Relaxed point defects in Al2GaN3 (Cmc21)

Each is one defect in a periodic cell, named by the atoms that it adds and removes. Nearby atoms may have rearranged, and its site needn't be the most stable one. Unless it was free, the lattice is the bulk crystal's, which may come from another functional.

One N vacancy (Al32Ga16N47, charge +3), relaxed in r2SCAN:
95
Lattice="0 10.8402 0 -9.3913 5.4201 0 0 5.4201 10.1125" pbc="T T T"
N -4.694 4.468 0.563
N -1.621 4.558 0.63
N -3.088 7.249 0.644
N -6.289 7.264 0.641
N -4.696 9.888 0.563
N -1.601 9.942 0.632
N -7.769 9.977 0.63
N -9.39 12.604 0.551
N -6.301 12.667 0.643
N -3.1 12.685 0.642
N -7.786 15.361 0.632
Ga -4.697 4.505 2.53
Al -1.591 4.534 2.54
Al -6.254 7.24 2.543
Al -3.118 7.231 2.545
Ga -4.693 9.924 2.53
Al -1.574 9.924 2.538
Al -7.798 9.954 2.54
Ga -9.39 12.634 2.522
Al -6.271 12.651 2.545
Al -3.135 12.661 2.543
Al -7.815 15.343 2.538
Ga 0.001 1.798 3.035
N 0.001 3.675 3.076
N -4.694 6.365 3.086
N 0.001 9.079 3.083
N -4.696 11.785 3.086
N -3.086 3.588 3.151
N -7.764 6.285 3.161
N -1.6 6.301 3.154
N -6.304 9.008 3.151
N -3.089 9.01 3.151
N -7.79 11.721 3.154
N -1.626 11.706 3.161
N -6.3 14.429 3.151
Ga -4.687 6.333 5.046
Al -1.577 6.331 5.045
Al -6.26 9.031 5.047
Al -3.126 9.025 5.044
Al -7.812 11.751 5.045
Ga -4.702 11.752 5.047
Al -6.262 14.445 5.044
Ga -9.39 14.46 5.042
Al -3.129 14.452 5.047
Ga -9.39 9.104 5.096
Al -1.621 11.716 5.095
Al -7.769 17.136 5.095
N 0.001 12.603 5.54
N -4.693 9.893 5.615
N -9.39 12.602 5.635
N -4.696 15.314 5.615
N -1.616 4.553 5.677
N -6.289 7.258 5.687
N -3.087 7.253 5.676
N -1.605 9.948 5.682
N -7.773 9.973 5.677
N -6.302 12.674 5.676
N -3.1 12.679 5.687
N -7.783 15.367 5.682
Al -3.144 7.251 7.547
Al -6.246 12.671 7.547
Ga 0.001 7.208 7.572
Al -7.809 9.916 7.553
Ga -4.698 9.925 7.566
Al -1.604 9.942 7.558
Al -3.127 12.656 7.574
Ga -4.691 15.346 7.567
Al -1.579 15.336 7.553
Al -7.784 15.361 7.558
Ga -9.39 18.046 7.555
Al -6.262 18.076 7.573
N 0.001 14.493 8.118
N -1.608 6.297 8.207
N -6.303 9.01 8.221
N -3.091 9.006 8.21
N 0.001 9.074 8.151
N -7.782 11.717 8.208
N -1.604 11.715 8.198
N -4.699 11.788 8.153
N -6.299 14.425 8.21
N -3.086 14.43 8.221
N -7.785 17.135 8.198
N -4.691 17.209 8.153
Ga 0 9.429 9.998
Al -7.456 11.545 9.984
Al -1.935 16.966 9.983
Al -3.129 9.032 10.088
Ga -4.639 11.739 10.102
Al -1.588 11.787 10.094
Al -3.151 14.411 10.108
Al -6.261 14.452 10.088
Al -7.802 17.207 10.093
Ga -4.75 17.159 10.102
Al -6.238 19.829 10.108
Ga -9.39 19.873 10.07

One N vacancy (Al32Ga16N47, charge -3), loosely relaxed in r2SCAN:
95
Lattice="0 10.8402 0 -9.3913 5.4201 0 0 5.4201 10.1125" pbc="T T T"
Al -6.255 3.625 0.005
Ga -4.764 6.325 0.003
Al -1.559 6.307 0.004
Al -8.166 6.404 0.022
Ga -9.284 8.846 0.01
Al -6.33 9.02 0.005
Ga -4.632 11.746 0.001
Al -7.798 11.776 0.005
Ga -9.388 14.566 0.013
N -4.659 4.449 0.549
N -4.712 9.868 0.549
N -1.572 4.544 0.626
N -6.379 7.238 0.625
N -3.121 7.213 0.619
N -9.385 12.639 0.555
N -2.981 12.644 0.608
N -6.248 12.689 0.62
N -1.688 9.872 0.652
N -7.724 10.066 0.655
N -7.734 15.368 0.655
Ga -9.339 7.164 2.31
Ga -4.685 4.494 2.507
Al -1.539 4.509 2.513
Al -6.309 7.219 2.511
Al -3.118 7.224 2.512
Al -7.828 9.946 2.52
Ga -4.701 9.911 2.506
Al -1.575 9.957 2.524
Ga -9.384 12.65 2.522
Al -3.07 12.636 2.503
Al -6.262 12.652 2.513
Al -7.81 15.384 2.53
N -3.079 3.582 3.147
N -4.695 6.366 3.07
N -9.383 9.113 3.145
N -4.683 11.787 3.064
N -9.389 14.506 3.113
N -7.711 6.259 3.247
N -1.608 6.301 3.159
N -6.302 9.004 3.164
N -3.1 8.995 3.153
N -7.773 11.735 3.176
N -1.642 11.694 3.209
N -6.286 14.418 3.158
Ga -4.71 6.344 5.026
Ga -9.387 9.043 5.048
Al -3.126 9.038 5.034
Al -1.572 11.747 5.05
Ga -4.69 11.764 5.029
Al -3.117 14.448 5.038
Al -6.27 14.458 5.042
Al -1.57 6.321 5.069
Al -6.278 9.033 5.052
Ga -0.002 9.045 5.093
Al -7.827 11.748 5.08
Al -7.811 17.164 5.074
N -0.008 7.18 5.65
N -4.7 9.9 5.613
N -4.692 15.319 5.61
N -1.62 4.532 5.679
N -6.292 7.268 5.709
N -3.108 7.264 5.661
N -7.775 9.962 5.697
N -1.634 9.974 5.674
N 0 12.599 5.65
N -6.289 12.685 5.676
N -3.096 12.682 5.694
N -7.763 15.389 5.687
Al -3.139 7.232 7.56
Ga -4.701 9.93 7.581
Al -7.816 9.958 7.594
Al -1.579 9.96 7.568
Ga -0.005 12.643 7.602
Al -6.282 12.654 7.584
Al -3.132 12.65 7.585
Ga -4.703 15.347 7.582
Al -7.822 15.379 7.576
Al -1.595 15.354 7.567
Al -6.272 18.084 7.596
Ga -0.017 7.225 7.721
N -0.01 9.158 8.025
N -1.692 6.263 8.13
N -4.7 11.79 8.142
N -0.008 14.507 8.14
N -4.707 17.212 8.145
N -6.298 9.011 8.218
N -3.093 9.011 8.198
N -7.749 11.709 8.171
N -1.622 11.732 8.217
N -6.308 14.436 8.208
N -3.108 14.413 8.208
N -7.777 17.16 8.217
Al -1.359 6.234 10.068
Al -3.051 9.01 10.104
Al -3.151 14.407 10.106

One N vacancy (Al32Ga16N47, charge +1), loosely relaxed in r2SCAN:
95
Lattice="0 10.8402 0 -9.3913 5.4201 0 0 5.4201 10.1125" pbc="T T T"
Ga -9.39 9.03 0.018
N -4.699 4.473 0.562
N -1.604 4.529 0.632
N -3.078 7.249 0.63
N -6.296 7.262 0.635
N -7.785 9.949 0.631
N -4.692 9.892 0.562
N -1.596 9.967 0.63
N -9.39 12.602 0.562
N -6.312 12.672 0.631
N -3.094 12.684 0.634
N -7.794 15.387 0.63
Ga -4.698 4.507 2.527
Al -1.584 4.527 2.529
Ga -9.39 7.229 2.52
Al -6.26 7.241 2.533
Al -3.116 7.233 2.528
Al -7.806 9.947 2.529
Ga -4.691 9.927 2.526
Al -1.572 9.936 2.529
Ga -9.39 12.632 2.523
Al -6.274 12.654 2.528
Al -3.129 12.661 2.532
Al -7.818 15.356 2.529
N 0.001 3.663 3.075
N -7.789 6.305 3.13
N -4.694 6.371 3.089
N 0.001 9.077 3.087
N -1.601 11.725 3.13
N -4.696 11.792 3.088
N -3.09 3.591 3.158
N -1.605 6.298 3.155
N -6.3 9.011 3.158
N -3.084 9.01 3.157
N -7.784 11.718 3.156
N -6.306 14.432 3.157
Al -1.575 6.32 5.048
Al -7.813 11.74 5.049
Ga -9.39 14.467 5.047
Al -7.82 17.162 5.05
Ga 0.001 3.626 5.054
Ga -4.693 6.337 5.053
Al -6.269 9.031 5.053
Al -3.117 9.031 5.055
Al -1.569 11.743 5.05
Ga -4.695 11.757 5.052
Al -6.272 14.451 5.056
Al -3.119 14.451 5.054
N -4.694 9.892 5.617
N -9.39 12.602 5.62
N -4.695 15.312 5.617
N -9.39 18.025 5.613
N -1.604 4.547 5.683
N -6.305 7.252 5.677
N -3.084 7.253 5.686
N -7.785 9.966 5.683
N -1.602 9.965 5.685
N -6.305 12.673 5.686
N -3.084 12.672 5.678
N -7.787 15.385 5.684
Al -3.125 7.24 7.576
Al -7.816 9.933 7.574
Ga -4.696 9.924 7.575
Al -1.578 9.94 7.583
Ga -9.39 12.635 7.566
Al -3.115 12.65 7.575
Ga 0.001 12.628 7.575
Al -6.263 12.66 7.576
Ga -4.693 15.344 7.575
Al -7.811 15.361 7.583
Al -1.573 15.353 7.575
Al -6.274 18.07 7.575
N -4.696 11.79 8.145
N -4.694 17.211 8.145
N -9.39 19.917 8.141
N -1.599 6.301 8.226
N -6.305 9.007 8.211
N -3.089 9.008 8.214
N 0.001 9.063 8.168
N -7.791 11.721 8.225
N -1.605 11.713 8.212
N -6.3 14.428 8.214
N -3.084 14.427 8.212
N -7.784 17.134 8.212
Al -3.125 9.037 10.103
Al -7.72 11.701 10.089
Al -1.567 11.736 10.104
Ga -4.676 11.753 10.102
Al -3.124 14.442 10.104
Al -6.265 14.455 10.103
Ga 0.001 14.455 10.094
Al -1.669 17.121 10.089
Al -7.823 17.157 10.104
Ga -4.714 17.173 10.102
Al -6.266 19.862 10.103

One N vacancy (Al32Ga16N47, charge -1), loosely relaxed in r2SCAN:
95
Lattice="0 10.8402 0 -9.3913 5.4201 0 0 5.4201 10.1125" pbc="T T T"
Ga -4.711 6.338 0.002
Al -3.118 9.023 0.003
Ga -4.678 11.765 0.007
Ga -9.389 14.482 0.007
Al -1.498 11.762 0.126
N -4.682 4.473 0.559
N -1.547 4.502 0.593
N -3.084 7.232 0.622
N -6.313 7.274 0.645
N -4.689 9.894 0.562
N -1.618 9.938 0.648
N -7.751 10.008 0.625
N -9.384 12.614 0.557
N -6.296 12.702 0.622
N -7.796 15.452 0.608
N -3.066 12.684 0.66
Ga -0.089 1.62 2.395
Ga -4.693 4.495 2.521
Al -1.547 4.476 2.485
Al -6.287 7.228 2.539
Al -3.121 7.206 2.517
Ga -0.004 7.211 2.521
Al -7.833 9.914 2.501
Ga -4.703 9.912 2.524
Al -6.29 12.645 2.516
Al -7.827 15.383 2.516
Al -1.595 9.931 2.551
Al -3.131 12.639 2.558
N 0 3.577 3.048
N -1.605 6.265 3.141
N -4.699 6.359 3.091
N -0.003 9.076 3.093
N -4.723 11.782 3.088
N -6.31 14.422 3.138
N -3.084 3.585 3.162
N -7.77 6.289 3.182
N -6.308 9.004 3.161
N -3.106 8.97 3.159
N -7.797 11.701 3.154
N -1.72 11.655 3.26
Ga -0.006 3.595 5.011
Al -1.568 6.309 5.042
Al -7.825 11.732 5.048
Al -6.271 14.452 5.032
Al -7.818 17.17 5.048
Ga -4.693 6.34 5.055
Al -6.276 9.033 5.051
Al -3.124 9.019 5.053
Ga -0.001 9.057 5.07
Al -1.601 11.732 5.094
Ga -4.697 11.76 5.051
Al -3.113 14.455 5.06
N -0.004 7.179 5.609
N -4.698 9.892 5.619
N -0.009 12.591 5.635
N -4.694 15.314 5.615
N -1.598 4.543 5.697
N -3.076 7.241 5.702
N -6.296 7.261 5.693
N -7.796 9.953 5.675
N -1.63 9.955 5.683
N -6.31 12.676 5.676
N -3.108 12.69 5.713
N -7.763 15.396 5.656
Al -7.796 15.396 7.542
Al -3.089 7.232 7.609
Al -7.819 9.945 7.575
Ga -4.691 9.932 7.582
Al -1.584 9.963 7.565
Ga -9.377 12.677 7.589
Al -6.274 12.662 7.573
Al -3.123 12.669 7.6
Ga -4.688 15.353 7.58
Al -1.558 15.379 7.604
Ga -9.388 18.061 7.584
Al -6.257 18.088 7.587
N -9.382 14.578 7.99
N -6.299 9.022 8.211
N -3.085 9.014 8.216
N -7.779 11.717 8.189
N -1.612 11.732 8.212
N -4.701 11.8 8.151
N -6.298 14.44 8.203
N -3.082 14.444 8.222
N -7.768 17.158 8.208
N -4.68 17.22 8.154
N -9.385 19.923 8.156
N -1.567 6.312 8.287
Ga -9.27 14.314 9.978
Al -3.088 9.031 10.111
Al -6.278 9.066 10.107
Al -1.553 11.711 10.107
Al -7.891 11.875 10.096
Al -6.283 14.467 10.104
Al -7.808 17.173 10.103

One N vacancy (Al32Ga16N47, charge +2, atomic moments summing to 0.4 μB), loosely relaxed in r2SCAN:
95
Lattice="0 10.8402 0 -9.3913 5.4201 0 0 5.4201 10.1125" pbc="T T T"
N -4.695 4.471 0.563
N -1.612 4.543 0.629
N -6.296 7.262 0.637
N -3.083 7.25 0.633
N -4.694 9.891 0.562
N -7.777 9.963 0.629
N -1.598 9.957 0.63
N -9.39 12.606 0.557
N -6.306 12.671 0.633
N -3.094 12.683 0.637
N -7.791 15.377 0.63
Ga -4.696 4.505 2.527
Al -1.59 4.532 2.532
Al -6.254 7.241 2.536
Al -3.117 7.232 2.532
Ga -4.693 9.925 2.527
Al -1.574 9.926 2.53
Al -7.799 9.952 2.531
Ga -9.39 12.633 2.521
Al -6.271 12.652 2.532
Al -3.135 12.661 2.536
Al -7.815 15.346 2.53
Ga 0.001 1.8 2.834
N 0.001 3.673 3.079
N -4.694 6.368 3.086
N 0.001 9.08 3.085
N -4.696 11.788 3.086
N -3.086 3.588 3.155
N -7.772 6.292 3.152
N -1.603 6.299 3.153
N -6.304 9.008 3.155
N -3.087 9.009 3.153
N -7.786 11.719 3.153
N -1.618 11.712 3.152
N -6.303 14.43 3.153
Ga -4.689 6.335 5.049
Al -1.578 6.325 5.045
Al -3.122 9.026 5.049
Al -7.811 11.746 5.045
Ga -4.7 11.755 5.049
Al -6.267 14.446 5.049
Ga -9.39 14.463 5.045
Al -6.265 9.031 5.051
Ga -9.39 9.075 5.086
Al -1.597 11.728 5.083
Al -3.125 14.451 5.051
Al -7.793 17.148 5.083
N -4.693 9.893 5.615
N -9.39 12.6 5.622
N -4.696 15.313 5.615
N -9.39 18.022 5.581
N -1.611 4.55 5.68
N -6.295 7.255 5.682
N -3.086 7.253 5.681
N -7.778 9.97 5.68
N -1.605 9.955 5.683
N -6.303 12.673 5.681
N -3.094 12.676 5.682
N -7.784 15.375 5.683
Al -3.135 7.243 7.563
Al -7.81 9.926 7.565
Ga -4.696 9.925 7.571
Al -1.591 9.942 7.57
Ga -9.39 12.63 7.564
Al -6.254 12.663 7.563
Al -3.122 12.653 7.575
Ga -4.693 15.345 7.571
Al -1.578 15.346 7.565
Al -7.797 15.362 7.57
Ga -9.39 18.047 7.569
Al -6.267 18.073 7.575
N -4.697 11.789 8.147
N -9.39 14.489 8.147
N 0.001 14.497 8.127
N -4.693 17.209 8.147
N -1.604 6.298 8.21
N -6.303 9.008 8.214
N -3.089 9.006 8.212
N -7.786 11.719 8.21
N -1.606 11.715 8.203
N -6.3 14.426 8.212
N -3.086 14.428 8.214
N -7.784 17.135 8.203
Al -7.622 11.641 10.041
Al -1.767 17.061 10.041
Al -3.128 9.033 10.095
Ga 0.001 9.209 10.059
Ga -4.664 11.746 10.1
Al -1.575 11.76 10.096
Al -3.136 14.432 10.102
Al -6.261 14.453 10.095
Al -7.815 17.18 10.096
Ga -4.725 17.167 10.1
Ga -9.39 19.874 10.08
Al -6.253 19.852 10.102

One N vacancy (Al32Ga16N47, charge -2, atomic moments summing to 0.5 μB), loosely relaxed in r2SCAN:
95
Lattice="0 10.8402 0 -9.3913 5.4201 0 0 5.4201 10.1125" pbc="T T T"
Al -1.351 0.909 0.046
Al -6.261 3.618 -0.001
Ga -4.749 6.332 0.005
Al -1.568 6.31 0
Al -3.127 9.022 0.003
Al -7.808 11.748 0
Ga -4.638 11.755 0.006
Ga -9.388 14.515 0.011
N -4.675 4.459 0.556
N -1.582 4.548 0.617
N -6.383 7.246 0.628
N -3.114 7.236 0.621
N -4.706 9.879 0.556
N -1.64 9.927 0.65
N -7.769 10.004 0.631
N -9.387 12.62 0.557
N -6.27 12.677 0.621
N -3 12.663 0.632
N -7.754 15.379 0.636
Ga -0.035 1.671 2.361
Ga -4.689 4.491 2.516
Al -1.548 4.495 2.501
Al -6.304 7.221 2.522
Al -3.123 7.217 2.515
Ga -0.001 7.219 2.523
Al -7.837 9.923 2.509
Ga -4.703 9.911 2.516
Al -1.583 9.948 2.538
Al -6.275 12.645 2.515
Al -3.095 12.636 2.528
Al -7.818 15.379 2.524
N 0 3.629 3.097
N -4.702 6.362 3.077
N -0.001 9.079 3.101
N -4.701 11.785 3.075
N -6.298 14.416 3.149
N -3.083 3.582 3.159
N -7.746 6.275 3.214
N -1.609 6.285 3.152
N -6.308 9.003 3.159
N -3.102 8.984 3.155
N -7.786 11.712 3.158
N -1.686 11.672 3.248
Ga -0.002 3.609 5.029
Ga -4.701 6.342 5.04
Al -6.277 9.033 5.049
Al -3.124 9.031 5.043
Ga -4.69 11.763 5.039
Al -6.268 14.455 5.037
Al -1.569 6.318 5.055
Ga -0.001 9.056 5.077
Al -7.822 11.74 5.059
Al -1.589 11.741 5.081
Al -3.114 14.454 5.053
Al -7.815 17.168 5.061
N -0.001 7.183 5.621
N -4.699 9.898 5.615
N -0.003 12.597 5.646
N -4.692 15.318 5.614
N -1.606 4.541 5.69
N -6.294 7.265 5.7
N -3.092 7.254 5.68
N -7.785 9.958 5.683
N -1.631 9.965 5.681
N -6.298 12.68 5.674
N -3.103 12.689 5.711
N -7.761 15.393 5.671
Al -3.106 7.236 7.586
Ga -4.694 9.932 7.582
Al -7.814 9.95 7.58
Al -1.581 9.966 7.567
Ga -9.387 12.669 7.634
Al -6.276 12.659 7.576
Al -3.128 12.666 7.599
Al -7.806 15.391 7.559
Ga -4.692 15.353 7.582
Al -1.571 15.377 7.59
Ga -9.39 18.064 7.596
Al -6.259 18.085 7.593
N -9.389 14.583 8.003
N -4.686 17.218 8.15
N -9.389 19.927 8.149
N -1.615 6.301 8.203
N -6.296 9.016 8.214
N -3.087 9.017 8.209
N -7.762 11.714 8.172
N -1.617 11.737 8.216
N -4.701 11.798 8.151
N -6.301 14.439 8.205
N -3.09 14.437 8.219
N -7.769 17.159 8.215
Ga -9.338 14.291 10.04
Al -3.07 9.021 10.11
Al -8.034 11.795 10.105
Al -6.312 14.448 10.109

One Ga vacancy (Al32Ga15N48, charge -3), relaxed in r2SCAN:
95
Lattice="0 10.8402 0 -9.3913 5.4201 0 0 5.4201 10.1125" pbc="T T T"
Al -1.552 0.912 0.027
Al -3.113 3.607 0.008
Al -7.836 6.332 0.027
Ga -4.699 6.339 0.001
Al -1.572 6.316 0.002
Al -6.278 9.027 0.008
Al -3.114 9.033 0.002
Al -7.819 11.736 0.002
Ga -4.691 11.76 0.001
Ga -9.39 14.476 0.007
Al -6.276 14.452 0.002
Ga 0.001 3.586 0.075
N -9.39 7.176 0.312
N -4.697 4.471 0.557
N -1.622 4.558 0.635
N 0 7.18 0.57
N -6.288 7.256 0.624
N -3.085 7.255 0.621
N -4.693 9.892 0.557
N -7.768 9.979 0.635
N -1.609 9.951 0.628
N -6.305 12.674 0.62
N -3.101 12.676 0.623
N -7.78 15.372 0.628
Ga -4.707 4.507 2.531
Al -1.553 4.511 2.544
Al -6.308 7.215 2.536
Al -3.114 7.232 2.521
Ga 0.001 7.202 2.548
Al -7.838 9.931 2.544
Ga -4.683 9.927 2.531
Al -1.57 9.982 2.543
Al -3.082 12.635 2.536
Al -6.277 12.653 2.52
Al -7.821 15.401 2.543
N 0 3.824 3.109
N -4.67 6.374 3.07
N -3.095 8.982 3.147
N 0 9.065 3.099
N -4.721 11.795 3.07
N -6.296 14.402 3.147
N -3.103 3.594 3.155
N -7.62 6.206 3.209
N -1.625 6.32 3.168
N -6.288 9.014 3.154
N -1.771 11.627 3.209
N -7.766 11.74 3.168
Ga 0 3.596 4.952
Ga -4.71 6.347 5.023
Al -6.276 9.027 5.043
Al -3.107 9.038 5.034
Al -1.569 11.738 4.988
Ga -4.68 11.767 5.023
Al -3.114 14.447 5.043
Al -6.283 14.458 5.035
Al -7.822 17.159 4.988
Al -1.57 6.312 5.065
Ga 0.001 9.042 5.068
Al -7.82 11.732 5.065
N -4.691 9.896 5.612
N 0.001 12.593 5.624
N -4.699 15.316 5.612
N -1.615 4.534 5.693
N 0.001 7.174 5.66
N -6.299 7.262 5.701
N -3.097 7.259 5.684
N -7.774 9.954 5.692
N -1.608 9.958 5.706
N -6.293 12.679 5.684
N -3.091 12.682 5.701
N -7.782 15.378 5.706
Al -3.123 7.227 7.575
Al -7.812 9.937 7.572
Ga -4.693 9.922 7.572
Al -1.567 9.944 7.587
Al -6.267 12.647 7.575
Ga 0 12.635 7.555
Al -3.115 12.651 7.578
Ga -4.698 15.342 7.573
Al -7.824 15.364 7.587
Al -1.578 15.357 7.573
Al -6.275 18.07 7.578
Ga 0.001 7.214 7.695
N -4.687 11.786 8.145
N -4.703 17.207 8.145
N -1.65 6.272 8.2
N -6.296 9.001 8.218
N -3.09 9.005 8.217
N 0 9.115 8.156
N -7.741 11.692 8.2
N -1.608 11.724 8.222
N -6.301 14.426 8.217
N -3.094 14.422 8.218
N 0.001 14.498 8.152
N -7.783 17.144 8.222

One Ga vacancy (Al32Ga15N48, charge -2, atomic moments summing to 0.7 μB), loosely relaxed in r2SCAN:
95
Lattice="0 10.8402 0 -9.3913 5.4201 0 0 5.4201 10.1125" pbc="T T T"
Al -1.552 0.919 0.033
Ga 0 3.593 0.021
Al -7.839 6.339 0.031
Al -3.112 9.033 0.003
Ga 0 9.057 0.006
Ga -4.692 11.759 -0.001
Al -6.279 14.454 0.003
N 0 1.776 0.369
N -4.698 4.471 0.559
N -1.618 4.549 0.626
N 0.001 7.179 0.565
N -6.287 7.257 0.624
N -3.082 7.251 0.621
N -4.692 9.891 0.558
N -7.772 9.969 0.627
N -1.606 9.957 0.627
N -6.308 12.673 0.621
N -3.104 12.677 0.624
N -7.785 15.379 0.627
Ga -4.718 4.503 2.529
Al -1.611 4.513 2.512
Al -6.289 7.212 2.532
Al -3.109 7.226 2.518
Ga 0 7.216 2.534
Al -7.777 9.936 2.512
Ga -4.67 9.924 2.529
Al -1.565 9.988 2.539
Al -6.282 12.649 2.518
Al -3.098 12.628 2.533
Al -7.828 15.406 2.538
N -4.663 6.368 3.074
N -3.082 8.977 3.147
N 0 9.068 3.097
N -4.731 11.79 3.073
N -6.31 14.402 3.148
N -3.109 3.586 3.157
N -7.619 6.22 3.212
N -1.607 6.294 3.164
N -6.28 9.007 3.157
N -9.388 9.293 3.16
N -1.769 11.64 3.209
N -7.784 11.716 3.164
Ga -4.707 6.344 5.03
Al -6.267 9.025 5.05
Al -3.105 9.035 5.037
Al -1.579 11.736 4.993
Ga -4.682 11.764 5.028
Al -3.122 14.444 5.049
Al -6.285 14.455 5.038
Al -7.812 17.157 4.999
Al -1.571 6.314 5.066
Ga -9.39 9.012 5.052
Ga 0 9.046 5.063
Al -7.819 11.734 5.066
N 0.001 7.174 5.643
N -4.688 9.895 5.611
N 0.001 12.59 5.622
N -4.701 15.315 5.611
N -1.613 4.534 5.694
N -6.297 7.263 5.702
N -3.092 7.255 5.682
N -7.776 9.954 5.694
N -1.605 9.958 5.701
N -6.298 12.675 5.682
N -3.093 12.682 5.702
N -7.784 15.378 5.701
Al -3.121 7.227 7.577
Al -7.81 9.941 7.585
Ga -4.692 9.924 7.573
Al -1.571 9.943 7.579
Al -6.269 12.647 7.576
Ga 0 12.629 7.569
Al -3.118 12.651 7.58
Ga -4.698 15.344 7.573
Al -7.819 15.363 7.579
Al -1.58 15.361 7.585
Al -6.272 18.072 7.581
Ga 0 7.212 7.653
N 0 9.106 8.137
N -4.69 11.786 8.146
N 0 14.496 8.147
N -4.701 17.206 8.146
N -1.636 6.282 8.206
N -6.296 9.004 8.219
N -3.09 9.006 8.213
N -7.755 11.702 8.206
N -1.609 11.72 8.219
N -6.301 14.426 8.213
N -3.094 14.424 8.218
N -7.782 17.14 8.219
Al -3.121 9.023 10.111
Al -1.572 11.737 10.109
Ga -4.699 11.758 10.111
Al -6.269 14.444 10.111
Al -7.818 17.157 10.109

One Al vacancy (Al31Ga16N48, charge -3), relaxed in r2SCAN:
95
Lattice="0 10.8402 0 -9.3913 5.4201 0 0 5.4201 10.1125" pbc="T T T"
Al -1.561 0.913 0.002
Al -3.114 3.609 0.002
Ga -4.746 6.353 0.006
Ga -9.379 9.012 0.014
Al -6.269 8.999 0.009
Al -3.118 9.024 0.001
Al -7.813 11.742 0.009
Ga -9.349 14.501 0.015
Al -6.301 14.461 0.009
N -4.679 9.917 0.543
N -0.156 1.851 0.593
N -4.69 4.462 0.554
N -1.626 4.568 0.625
N -0.009 7.154 0.56
N -3.059 7.256 0.622
N -7.775 9.976 0.64
N -1.617 9.963 0.627
N -6.285 12.647 0.628
N -3.118 12.673 0.619
N -6.122 7.358 0.692
N -7.783 15.184 0.692
Ga -9.366 7.201 2.435
Ga -4.7 4.503 2.509
Al -1.567 4.518 2.509
Al -6.272 7.224 2.471
Al -3.126 7.225 2.504
Al -7.811 9.946 2.539
Ga -4.708 9.912 2.498
Al -1.571 9.943 2.515
Ga -9.379 12.641 2.522
Al -3.106 12.644 2.507
Al -6.277 12.661 2.526
Al -7.814 15.369 2.473
N -4.685 6.358 3.108
N -9.39 9.084 3.094
N -0.009 9.085 3.107
N -4.689 11.786 3.079
N -3.081 3.58 3.154
N -7.777 6.296 3.165
N -1.613 6.294 3.156
N -6.301 9.009 3.173
N -3.089 9.002 3.153
N -7.778 11.722 3.196
N -1.613 11.706 3.168
N -6.289 14.434 3.174
Ga -4.691 6.335 5.048
Al -1.571 6.325 5.048
Ga -9.383 9.038 5.037
Al -6.272 9.019 5.049
Al -3.119 9.03 5.046
Al -1.569 11.736 5.044
Ga -4.689 11.76 5.037
Al -3.112 14.449 5.046
Al -7.814 17.155 5.035
Ga -0.002 9.042 5.053
Al -6.26 14.453 5.05
Al -7.811 11.737 5.15
N -0.027 7.198 5.608
N -4.692 9.889 5.615
N -4.681 15.314 5.623
N -9.389 18.01 5.621
N -1.606 4.544 5.683
N -6.299 7.242 5.688
N -3.088 7.259 5.685
N -7.782 9.915 5.668
N -1.615 9.968 5.692
N -6.257 12.694 5.664
N -3.075 12.676 5.684
N -7.777 15.384 5.691
Al -3.113 7.232 7.582
Ga -4.704 9.931 7.586
Al -1.57 9.94 7.588
Al -7.815 9.961 7.6
Ga -9.356 12.615 7.636
Al -6.288 12.642 7.597
Al -3.12 12.65 7.583
Ga -4.695 15.343 7.587
Al -7.813 15.355 7.588
Al -1.566 15.365 7.584
Ga -9.389 18.059 7.585
Al -6.271 18.073 7.582
N -7.777 11.715 7.931
N -0.001 9.096 8.144
N -4.683 11.789 8.135
N -0.007 14.49 8.141
N -4.693 17.215 8.131
N -1.625 6.291 8.208
N -6.294 8.994 8.208
N -3.085 9.007 8.21
N -1.607 11.717 8.207
N -6.295 14.44 8.208
N -3.084 14.425 8.208
N -7.781 17.137 8.214
Al -1.575 11.74 10.11
Ga -4.697 17.179 10.105
